Relaxed crystal structures

BaIBr (Pnma), relaxed in PBE:
{"group": "Pnma", "cell": {"a": 8.826, "b": 5.136, "c": 10.179}, "sites": [["Ba", "4c", 0.271, 0.25, 0.1233], ["Br", "4c", 0.1436, 0.25, 0.433], ["I", "4c", 0.0283, 0.25, 0.8313]]}

CsBaI3 (Pnma), relaxed in PBE:
{"group": "Pnma", "cell": {"a": 9.581, "b": 13.069, "c": 9.076}, "sites": [["Cs", "4c", 0.0747, 0.25, 0.9722], ["Ba", "4b", 0, 0, 0.5], ["I", "4c", 0.4619, 0.25, 0.114], ["I", "8d", 0.2989, 0.0592, 0.6962]]}

Cs2BaI4 (Fd-3m), relaxed in PBE:
{"group": "Fd-3m", "origin": 2, "cell": {"a": 15.552}, "sites": [["Ba", "8a", 0.125, 0.125, 0.125], ["Cs", "16d", 0.5, 0.5, 0.5], ["I", "32e", 0.249, 0.249, 0.249]]}

CsBaI3 (R-3), relaxed in PBE:
{"group": "R-3", "cell": {"a": 9.141, "c": 25.468}, "sites": [["Cs", "6c", 0, 0, 0.3598], ["Ba", "6c", 0, 0, 0.1578], ["I", "18f", 0.3141, 0.0427, 0.2447]]}

Cs2BaI4 (Imma), no spin, relaxed in PBE:
{"group": "Imma", "cell": {"a": 10.829, "b": 10.579, "c": 16.427}, "sites": [["Ba", "4a", 0, 0, 0], ["Cs", "4d", 0.25, 0.25, 0.75], ["Cs", "4e", 0, 0.25, 0.3673], ["I", "8h", 0, 0.9984, 0.2087], ["I", "8i", 0.2148, 0.25, -0.0087]]}

Cs2BaI4 (Imma), relaxed in PBE:
{"group": "Imma", "cell": {"a": 10.825, "b": 10.582, "c": 16.427}, "sites": [["Ba", "4a", 0, 0, 0], ["Cs", "4d", 0.25, 0.25, 0.75], ["Cs", "4e", 0, 0.25, 0.3672], ["I", "8h", 0, 0.9984, 0.2087], ["I", "8i", 0.2148, 0.25, -0.0087]]}

CsBa2I5 (Cmcm), no spin, relaxed in PBE:
{"group": "Cmcm", "cell": {"a": 6.745, "b": 17.683, "c": 17.759}, "sites": [["Cs", "4c", 0, 0.2081, 0.25], ["Ba", "8f", 0, 0.1364, 0.5579], ["I", "4c", 0, 0.8118, 0.25], ["I", "8f", 0, 0.0472, 0.1118], ["I", "8f", 0, 0.3087, 0.0503]]}

Cs2Ba3I8 (R-3m), relaxed in PBE:
{"group": "R-3m", "cell": {"a": 10.56, "c": 27.78}, "sites": [["Ba", "9d", 0.5, 0, 0.5], ["Cs", "6c", 0, 0, 0.3753], ["I", "6c", 0, 0, 0.234], ["I", "18h", 0.1504, 0.8496, 0.1008]]}

Cs2BaI4 (Pbam), no spin, relaxed in PBE:
{"group": "Pbam", "cell": {"a": 9.636, "b": 15.651, "c": 5.396}, "sites": [["Ba", "2a", 0, 0, 0], ["Cs", "4h", 0.0804, 0.3189, 0.5], ["I", "4h", 0.2225, 0.0484, 0.5], ["I", "4g", 0.3645, 0.2978, 0]]}
